Relaxed structures from a DFT study of CH3CNCH adsorbed on Ni-terminated δ-Ni2Si(100) (axes b < a < c)

They can include metastable forms and reference structures, such as a clean host or a free molecule. Learned potentials proposed many of the starting structures, and made any amorphous part.

A slab (C3H4NNi48Si24), relaxed in rev-vdW-DF2 with the first 32 atoms held:
80
Lattice="10.2355 0 0 -0.551 10.2207 0 0 0 25" pbc="T T F"
Ni 0.311 1.679 6
Ni 7.85 4.234 6
Ni 5.154 6.789 6
Ni 2.457 9.344 6
Ni 4.737 0.949 6.646
Ni 2.041 3.504 6.646
Ni 9.58 6.059 6.646
Ni 6.883 8.614 6.646
Si 9.008 0.055 6.872
Si 6.311 2.61 6.872
Si 3.615 5.165 6.872
Si 0.918 7.72 6.872
Si 2.542 1.332 7.232
Si -0.155 3.887 7.232
Si 7.384 6.443 7.232
Si 4.687 8.998 7.232
Ni 8.507 2.226 7.459
Ni 5.81 4.782 7.459
Ni 3.114 7.337 7.459
Ni 0.417 9.892 7.459
Ni 6.777 0.401 8.104
Ni 4.081 2.956 8.104
Ni 1.384 5.511 8.104
Ni 8.923 8.067 8.104
Ni 0.762 2.154 8.508
Ni 8.3 4.709 8.508
Ni 5.604 7.264 8.508
Ni 2.907 9.819 8.508
Ni 9.268 0.329 9.154
Ni 6.571 2.884 9.154
Ni 3.874 5.439 9.154
Ni 1.178 7.994 9.154
Si 4.995 1.222 9.348
Si 2.307 3.772 9.332
Si 9.834 6.331 9.307
Si 7.135 8.891 9.331
Si 8.73 2.466 9.789
Si 6.035 5.02 9.791
Si 3.336 7.569 9.797
Si 0.639 10.127 9.79
Ni 2.775 1.575 9.927
Ni 0.084 4.131 9.9
Ni 7.611 6.692 9.915
Ni 4.916 9.242 9.928
Ni 7.188 0.849 10.536
Ni 4.506 3.393 10.537
Ni 1.8 5.925 10.553
Ni 9.314 8.505 10.562
Ni 0.349 1.716 11.047
Ni 2.489 9.379 11.045
Ni 7.892 4.283 11.054
Ni 5.184 6.831 11.052
Ni 9.562 6.043 11.515
Ni 4.712 0.918 11.579
Ni 2.023 3.49 11.556
Ni 6.872 8.591 11.555
Ni 8.478 2.207 12.221
Si -0.164 3.881 12.208
Ni 5.785 4.755 12.224
Si 7.372 6.437 12.246
Ni 3.078 7.306 12.236
Si 0.844 7.644 12.159
Ni 0.39 9.866 12.222
Si 8.385 10.211 12.228
Si 2.521 1.321 12.256
Si 6.238 2.534 12.282
Si 3.543 5.092 12.284
Si 4.674 8.97 12.257
Ni 6.743 0.355 12.891
Ni 4.038 2.917 12.895
Ni 1.332 5.481 12.979
Ni 8.883 8.03 12.984
C 0.548 5.583 14.702
C 9.591 7.716 14.685
N -0.053 6.65 15.096
H 1.197 3.589 15.249
H 9.66 8.583 15.365
H 9.708 3.935 15.539
C 0.493 4.36 15.582
H 0.702 4.625 16.63

A slab (C3H4NNi48Si24), relaxed in rev-vdW-DF2 with the first 32 atoms held:
80
Lattice="10.2355 0 0 -0.551 10.2207 0 0 0 25" pbc="T T F"
Ni 0.311 1.679 6
Ni 7.85 4.234 6
Ni 5.154 6.789 6
Ni 2.457 9.344 6
Ni 4.737 0.949 6.646
Ni 2.041 3.504 6.646
Ni 9.58 6.059 6.646
Ni 6.883 8.614 6.646
Si 9.008 0.055 6.872
Si 6.311 2.61 6.872
Si 3.615 5.165 6.872
Si 0.918 7.72 6.872
Si 2.542 1.332 7.232
Si -0.155 3.887 7.232
Si 7.384 6.443 7.232
Si 4.687 8.998 7.232
Ni 8.507 2.226 7.459
Ni 5.81 4.782 7.459
Ni 3.114 7.337 7.459
Ni 0.417 9.892 7.459
Ni 6.777 0.401 8.104
Ni 4.081 2.956 8.104
Ni 1.384 5.511 8.104
Ni 8.923 8.067 8.104
Ni 0.762 2.154 8.508
Ni 8.3 4.709 8.508
Ni 5.604 7.264 8.508
Ni 2.907 9.819 8.508
Ni 9.268 0.329 9.154
Ni 6.571 2.884 9.154
Ni 3.874 5.439 9.154
Ni 1.178 7.994 9.154
Si 4.995 1.217 9.303
Si 2.294 3.784 9.333
Si 9.838 6.331 9.348
Si 7.145 8.88 9.33
Si 8.73 2.461 9.789
Si 6.031 5.017 9.796
Si 3.339 7.575 9.792
Si 0.646 10.128 9.789
Ni 2.773 1.583 9.901
Ni 0.076 4.133 9.927
Ni 7.617 6.684 9.928
Ni 4.924 9.238 9.914
Ni 1.797 5.959 10.538
Ni 9.35 8.502 10.536
Ni 7.193 0.816 10.559
Ni 4.471 3.395 10.554
Ni 0.349 1.717 11.046
Ni 7.884 4.268 11.043
Ni 5.194 6.824 11.05
Ni 2.505 9.391 11.057
Ni 4.725 0.931 11.51
Ni 2.028 3.484 11.558
Ni 9.552 6.032 11.58
Ni 6.86 8.602 11.555
Si 2.537 1.322 12.212
Ni 8.484 2.199 12.217
Si 6.242 2.532 12.16
Ni 5.784 4.747 12.234
Ni 3.09 7.312 12.222
Si 4.686 8.989 12.246
Ni 0.401 9.862 12.225
Si 8.396 10.2 12.219
Si -0.165 3.866 12.256
Si 3.548 5.091 12.276
Si 7.358 6.429 12.258
Si 0.847 7.642 12.283
Ni 1.349 5.466 12.897
Ni 8.879 8.031 12.89
Ni 6.751 0.366 12.988
Ni 4.058 2.9 12.977
C 6.439 1.02 14.732
C 4.219 2.045 14.652
N 5.286 1.48 15.082
H 3.318 1.896 15.27
H 8.383 0.48 15.522
H 8.041 2.219 15.465
C 7.597 1.228 15.676
H 7.266 1.215 16.725

A slab (C3H4NNi48Si24), relaxed in rev-vdW-DF2 with the first 32 atoms held:
80
Lattice="10.2355 0 0 -0.551 10.2207 0 0 0 25" pbc="T T F"
Ni 0.311 1.679 6
Ni 7.85 4.234 6
Ni 5.154 6.789 6
Ni 2.457 9.344 6
Ni 4.737 0.949 6.646
Ni 2.041 3.504 6.646
Ni 9.58 6.059 6.646
Ni 6.883 8.614 6.646
Si 9.008 0.055 6.872
Si 6.311 2.61 6.872
Si 3.615 5.165 6.872
Si 0.918 7.72 6.872
Si 2.542 1.332 7.232
Si -0.155 3.887 7.232
Si 7.384 6.443 7.232
Si 4.687 8.998 7.232
Ni 8.507 2.226 7.459
Ni 5.81 4.782 7.459
Ni 3.114 7.337 7.459
Ni 0.417 9.892 7.459
Ni 6.777 0.401 8.104
Ni 4.081 2.956 8.104
Ni 1.384 5.511 8.104
Ni 8.923 8.067 8.104
Ni 0.762 2.154 8.508
Ni 8.3 4.709 8.508
Ni 5.604 7.264 8.508
Ni 2.907 9.819 8.508
Ni 9.268 0.329 9.154
Ni 6.571 2.884 9.154
Ni 3.874 5.439 9.154
Ni 1.178 7.994 9.154
Si 4.995 1.217 9.303
Si 2.294 3.784 9.333
Si 9.838 6.331 9.348
Si 7.145 8.88 9.33
Si 8.73 2.461 9.789
Si 6.031 5.017 9.796
Si 3.339 7.575 9.792
Si 0.646 10.128 9.789
Ni 2.773 1.583 9.902
Ni 0.076 4.133 9.927
Ni 7.617 6.684 9.928
Ni 4.924 9.238 9.914
Ni 1.797 5.959 10.538
Ni 9.35 8.502 10.536
Ni 7.193 0.816 10.559
Ni 4.472 3.395 10.554
Ni 0.349 1.717 11.047
Ni 7.884 4.268 11.043
Ni 5.194 6.823 11.05
Ni 2.505 9.391 11.057
Ni 4.725 0.931 11.51
Ni 2.028 3.483 11.559
Ni 9.552 6.032 11.58
Ni 6.86 8.602 11.555
Si 2.537 1.322 12.213
Ni 8.484 2.199 12.217
Si 6.242 2.532 12.162
Ni 5.784 4.747 12.234
Ni 3.09 7.312 12.222
Si 4.686 8.989 12.246
Ni 0.401 9.862 12.225
Si 8.397 10.2 12.217
Si -0.165 3.866 12.256
Si 3.548 5.091 12.276
Si 7.358 6.429 12.258
Si 0.847 7.641 12.283
Ni 1.35 5.466 12.897
Ni 8.879 8.031 12.889
Ni 6.751 0.366 12.988
Ni 4.059 2.9 12.977
C 6.437 1.016 14.732
C 4.22 2.048 14.653
N 5.285 1.478 15.084
H 3.32 1.908 15.274
H 8.41 0.518 15.48
H 7.99 2.242 15.523
C 7.594 1.222 15.678
H 7.27 1.137 16.725

A slab (C3H4NNi48Si24), relaxed in rev-vdW-DF2 with the first 32 atoms held:
80
Lattice="10.2355 0 0 -0.551 10.2207 0 0 0 25" pbc="T T F"
Ni 0.311 1.679 6
Ni 7.85 4.234 6
Ni 5.154 6.789 6
Ni 2.457 9.344 6
Ni 4.737 0.949 6.646
Ni 2.041 3.504 6.646
Ni 9.58 6.059 6.646
Ni 6.883 8.614 6.646
Si 9.008 0.055 6.872
Si 6.311 2.61 6.872
Si 3.615 5.165 6.872
Si 0.918 7.72 6.872
Si 2.542 1.332 7.232
Si -0.155 3.887 7.232
Si 7.384 6.443 7.232
Si 4.687 8.998 7.232
Ni 8.507 2.226 7.459
Ni 5.81 4.782 7.459
Ni 3.114 7.337 7.459
Ni 0.417 9.892 7.459
Ni 6.777 0.401 8.104
Ni 4.081 2.956 8.104
Ni 1.384 5.511 8.104
Ni 8.923 8.067 8.104
Ni 0.762 2.154 8.508
Ni 8.3 4.709 8.508
Ni 5.604 7.264 8.508
Ni 2.907 9.819 8.508
Ni 9.268 0.329 9.154
Ni 6.571 2.884 9.154
Ni 3.874 5.439 9.154
Ni 1.178 7.994 9.154
Si 4.995 1.222 9.348
Si 2.307 3.772 9.332
Si 9.834 6.331 9.306
Si 7.135 8.891 9.331
Si 8.731 2.467 9.789
Si 6.035 5.02 9.791
Si 3.336 7.569 9.797
Si 0.639 10.127 9.79
Ni 2.775 1.575 9.927
Ni 0.084 4.131 9.901
Ni 7.612 6.692 9.915
Ni 4.916 9.242 9.927
Ni 7.188 0.849 10.536
Ni 4.506 3.393 10.537
Ni 1.8 5.926 10.552
Ni 9.314 8.506 10.561
Ni 0.35 1.717 11.047
Ni 2.489 9.379 11.045
Ni 7.892 4.283 11.054
Ni 5.184 6.831 11.052
Ni 9.563 6.044 11.514
Ni 4.712 0.919 11.579
Ni 2.022 3.491 11.557
Ni 6.872 8.591 11.555
Ni 8.479 2.208 12.221
Si -0.165 3.883 12.211
Ni 5.785 4.755 12.224
Si 7.372 6.436 12.246
Ni 3.079 7.306 12.236
Si 0.844 7.646 12.158
Ni 0.389 9.866 12.222
Si 8.384 10.211 12.227
Si 2.521 1.321 12.257
Si 6.238 2.534 12.282
Si 3.544 5.093 12.284
Si 4.674 8.97 12.257
Ni 6.743 0.355 12.891
Ni 4.039 2.917 12.895
Ni 1.334 5.486 12.979
Ni 8.883 8.027 12.983
C 0.562 5.592 14.705
C 9.581 7.711 14.685
N -0.051 6.653 15.101
H 1.182 3.58 15.216
H 9.631 8.577 15.369
C 0.537 4.379 15.599
H 9.737 3.996 15.658
H 0.852 4.647 16.619

A slab (C3H4NNi48Si24), relaxed in rev-vdW-DF2 with the first 32 atoms held:
80
Lattice="10.2355 0 0 -0.551 10.2207 0 0 0 25" pbc="T T F"
Ni 0.311 1.679 6
Ni 7.85 4.234 6
Ni 5.154 6.789 6
Ni 2.457 9.344 6
Ni 4.737 0.949 6.646
Ni 2.041 3.504 6.646
Ni 9.58 6.059 6.646
Ni 6.883 8.614 6.646
Si 9.008 0.055 6.872
Si 6.311 2.61 6.872
Si 3.615 5.165 6.872
Si 0.918 7.72 6.872
Si 2.542 1.332 7.232
Si -0.155 3.887 7.232
Si 7.384 6.443 7.232
Si 4.687 8.998 7.232
Ni 8.507 2.226 7.459
Ni 5.81 4.782 7.459
Ni 3.114 7.337 7.459
Ni 0.417 9.892 7.459
Ni 6.777 0.401 8.104
Ni 4.081 2.956 8.104
Ni 1.384 5.511 8.104
Ni 8.923 8.067 8.104
Ni 0.762 2.154 8.508
Ni 8.3 4.709 8.508
Ni 5.604 7.264 8.508
Ni 2.907 9.819 8.508
Ni 9.268 0.329 9.154
Ni 6.571 2.884 9.154
Ni 3.874 5.439 9.154
Ni 1.178 7.994 9.154
Si 2.287 3.764 9.209
Si 7.144 8.89 9.349
Si 4.999 1.219 9.376
Si 9.835 6.335 9.373
Si 8.728 2.461 9.787
Si 6.053 5.018 9.791
Si 3.334 7.592 9.792
Si 0.638 10.124 9.789
Ni 2.778 1.582 9.914
Ni 0.082 4.137 9.913
Ni 7.614 6.691 9.923
Ni 4.923 9.241 9.924
Ni 7.173 0.835 10.54
Ni 4.542 3.38 10.549
Ni 9.334 8.484 10.539
Ni 1.782 5.991 10.552
Ni 0.368 1.734 11.047
Ni 7.919 4.278 11.051
Ni 5.179 6.82 11.052
Ni 2.497 9.415 11.052
Ni 2.104 3.563 11.394
Ni 4.649 0.96 11.622
Ni 9.593 5.976 11.615
Ni 6.856 8.59 11.578
Si 3.623 5.178 12.069
Ni 8.464 2.186 12.192
Ni 5.825 4.737 12.232
Si 7.384 6.421 12.244
Ni 3.063 7.349 12.237
Si 4.661 9.001 12.248
Ni 0.376 9.835 12.196
Si 2.413 1.391 12.265
Si 6.219 2.522 12.284
Si -0.075 3.767 12.263
Si 0.831 7.611 12.303
Si 8.383 10.198 12.286
Ni 6.727 0.361 12.899
Ni 3.98 3.036 12.949
Ni 8.88 8.015 12.899
Ni 1.453 5.398 12.953
C 2.519 2.249 14.074
C 0.712 3.915 14.159
N 1.552 2.998 14.6
H 9.159 5.039 14.703
H 2.977 1.547 14.793
C 9.955 4.455 15.185
H 9.505 3.625 15.75
H 0.239 5.112 15.901
